Relaxed structures: I41/a CaWO4(001) on P-43m Cu3NbS4(100)

2 cells of CaWO4(001) on 2 of Cu3NbS4(100), with [110] along [011]; the film is strained by +4.3% and +4.3% in the plane and −3.3% along its normal. The learned potential PET-MAD placed the film on the substrate, for up to three pairs of terminations. DFT then relaxed up to 6 Å on each side of the interface, with the rest of the substrate held and the rest of the film rigid, and the same atoms of each slab alone.

The interface (14 Ca, 24 Cu, 8 Nb, 56 O, 32 S and 14 W atoms), relaxed in r2SCAN+rVV10:
148
Lattice="5.4478 5.4478 0 -5.4478 5.4478 0 0 0 53.76" pbc="T T F"
Cu 2.723 2.729 6.634
S 1.376 1.378 7.794
S -1.334 4.114 7.797
S 1.337 6.786 7.795
S -1.372 9.522 7.792
Nb -2.721 2.725 8.977
Cu 0 2.785 9.126
Cu -2.665 5.447 9.124
Cu 2.659 5.452 9.125
Cu 0.005 8.108 9.128
Nb 2.727 2.726 9.162
S 4.041 6.854 10.377
S 1.407 9.488 10.378
S 1.392 4.055 10.482
S -1.394 6.839 10.483
Cu -2.723 2.725 11.775
Cu 2.723 2.725 11.847
S 1.389 1.389 13.2
S -1.389 4.059 13.2
S 4.058 4.059 13.2
S 1.389 6.837 13.2
Nb -2.724 2.724 14.534
Cu 0 2.724 14.534
Nb 2.724 2.724 14.534
Cu -2.724 5.448 14.534
Cu 2.724 5.448 14.534
Cu 0 8.172 14.534
S -1.389 1.389 15.869
S -4.059 4.059 15.869
S 1.389 4.059 15.869
S -1.389 6.837 15.869
Cu -2.724 2.724 17.258
Cu 2.724 2.724 17.258
S 1.389 1.389 18.647
S -1.389 4.059 18.647
S 4.058 4.059 18.647
S 1.389 6.837 18.647
Nb -2.724 2.724 19.982
Cu 0 2.724 19.982
Nb 2.724 2.724 19.982
Cu -2.724 5.448 19.982
Cu 2.724 5.448 19.982
Cu 0 8.172 19.982
S -1.389 1.389 21.317
S -4.059 4.059 21.317
S 1.389 4.059 21.317
S -1.389 6.837 21.317
Cu -2.694 2.71 22.717
Cu 2.706 2.747 22.711
S 1.384 1.442 24.083
S -1.317 3.983 24.075
S 3.974 4.134 24.055
S 1.425 6.843 24.07
Cu 0.014 8.29 25.136
Cu -2.608 5.488 25.168
Nb -2.728 2.746 25.46
Cu 0 2.69 25.531
Nb 2.726 2.75 25.458
Cu 2.686 5.475 25.496
S -4.084 4.267 26.521
S -1.37 6.788 26.66
S 1.41 4.051 26.796
S 3.997 6.859 26.828
Cu 0.288 8.09 27.585
O -0.734 9.506 28.748
O 0.993 1.005 28.774
O -0.862 4.283 28.783
O 0.933 6.64 28.762
Ca -2.696 8.078 29.641
Ca -2.524 2.628 29.683
W 0.08 5.402 29.745
W 0.103 10.744 29.741
O -4.018 4.434 30.642
O 1.418 4.472 30.563
O 4.224 6.225 30.58
O -1.212 6.291 30.663
O 1.369 1.802 31.421
O -1.14 3.476 31.423
O 1.377 7.229 31.419
O -1.154 8.94 31.41
W 0.118 2.641 32.399
Ca -2.622 5.362 32.382
Ca 2.828 5.356 32.359
W 0.11 8.088 32.372
O -0.694 1.363 33.36
O 0.927 3.925 33.356
O -0.694 6.829 33.366
O 0.916 9.355 33.356
O -1.783 3.893 34.127
O 3.665 3.893 34.127
O -3.44 6.839 34.126
O 2.008 6.839 34.126
W -2.611 2.641 35.115
Ca -5.336 5.364 35.115
Ca 0.111 5.364 35.115
W -2.611 8.088 35.115
O -1.363 1.806 36.104
O 1.58 3.465 36.099
O -1.363 7.254 36.104
O 1.58 8.912 36.099
O -1.365 4.53 36.845
O 4.083 4.53 36.845
O -3.866 6.188 36.849
O 1.581 6.188 36.849
Ca 0.11 2.639 37.835
W -2.611 5.365 37.836
W 2.837 5.365 37.836
Ca 0.11 8.086 37.835
O -3.439 4.113 38.825
O 2.009 4.113 38.825
O -1.783 6.62 38.823
O 3.664 6.62 38.823
O 0.941 1.169 39.568
O -0.716 4.115 39.567
O 0.941 6.617 39.568
O -0.716 9.563 39.567
Ca -2.612 2.64 40.557
W -5.335 5.364 40.557
W 0.113 5.364 40.557
Ca -2.612 8.088 40.557
O -4.087 4.53 41.546
O 1.361 4.53 41.546
O -1.144 6.189 41.541
O 4.304 6.189 41.541
O 1.398 1.836 42.329
O -1.177 3.438 42.328
O 1.398 7.283 42.329
O -1.177 8.886 42.328
W 0.113 2.64 43.288
Ca -2.613 5.359 43.328
Ca 2.835 5.359 43.328
W 0.113 8.088 43.288
O -0.708 1.358 44.238
O 0.937 3.919 44.243
O -0.708 6.806 44.238
O 0.937 9.367 44.243
O -1.712 3.96 45.146
O 3.736 3.96 45.146
O -3.503 6.757 45.154
O 1.944 6.757 45.154
Ca -5.332 5.363 45.933
Ca 0.116 5.363 45.933
W -2.603 2.634 46.051
W -2.603 8.082 46.051
O -1.418 1.75 47.009
O 1.671 3.519 47.017
O -1.418 7.198 47.009
O 1.671 8.967 47.017

The strained slab of I41/a CaWO4(001) alone (14 Ca, 56 O and 14 W atoms), relaxed in r2SCAN+rVV10:
84
Lattice="5.4478 5.4478 0 -5.4478 5.4478 0 0 0 32" pbc="T T F"
O 0.987 1.078 6.883
O -0.762 4.226 6.886
O 0.987 6.526 6.883
O -0.762 9.674 6.886
Ca -2.607 2.654 7.938
W -5.333 5.376 7.882
W 0.114 5.376 7.882
Ca -2.606 8.102 7.938
O -4.004 4.452 8.756
O 1.444 4.452 8.756
O -1.213 6.301 8.758
O 4.235 6.301 8.758
O 1.378 1.79 9.59
O -1.145 3.516 9.591
O 1.378 7.238 9.59
O -1.145 8.964 9.591
W 0.118 2.654 10.544
Ca -2.607 5.376 10.516
Ca 2.84 5.376 10.516
W 0.118 8.102 10.544
O -0.69 1.388 11.522
O 0.928 3.92 11.518
O -0.69 6.836 11.522
O 0.928 9.368 11.518
O -1.775 3.904 12.29
O 3.672 3.904 12.29
O -3.433 6.85 12.288
O 2.015 6.85 12.288
W -2.604 2.651 13.278
Ca -5.329 5.374 13.278
Ca 0.119 5.374 13.278
W -2.604 8.099 13.278
O -1.355 1.817 14.267
O 1.587 3.475 14.262
O -1.355 7.264 14.267
O 1.587 8.923 14.262
O -1.358 4.541 15.008
O 4.09 4.541 15.008
O -3.859 6.199 15.012
O 1.589 6.199 15.012
Ca 0.117 2.65 15.998
W -2.604 5.376 15.999
W 2.844 5.376 15.999
Ca 0.117 8.097 15.998
O -3.431 4.124 16.987
O 2.017 4.124 16.987
O -1.776 6.63 16.986
O 3.672 6.63 16.986
O 0.949 1.18 17.731
O -0.709 4.126 17.73
O 0.949 6.628 17.731
O -0.709 9.574 17.73
Ca -2.605 2.651 18.72
W -5.327 5.375 18.72
W 0.12 5.375 18.72
Ca -2.605 8.098 18.72
O -4.079 4.54 19.709
O 1.369 4.54 19.709
O -1.137 6.199 19.704
O 4.311 6.199 19.704
O 1.405 1.846 20.492
O -1.169 3.449 20.491
O 1.405 7.294 20.492
O -1.169 8.896 20.491
W 0.12 2.651 21.451
Ca -2.606 5.37 21.491
Ca 2.842 5.37 21.491
W 0.12 8.099 21.451
O -0.701 1.369 22.401
O 0.944 3.93 22.406
O -0.701 6.816 22.401
O 0.944 9.378 22.406
O -1.704 3.971 23.309
O 3.744 3.971 23.309
O -3.496 6.768 23.317
O 1.952 6.768 23.317
Ca -5.324 5.374 24.096
Ca 0.123 5.374 24.096
W -2.595 2.645 24.214
W -2.595 8.092 24.214
O -1.411 1.761 25.172
O 1.678 3.53 25.18
O -1.411 7.208 25.172
O 1.678 8.978 25.18
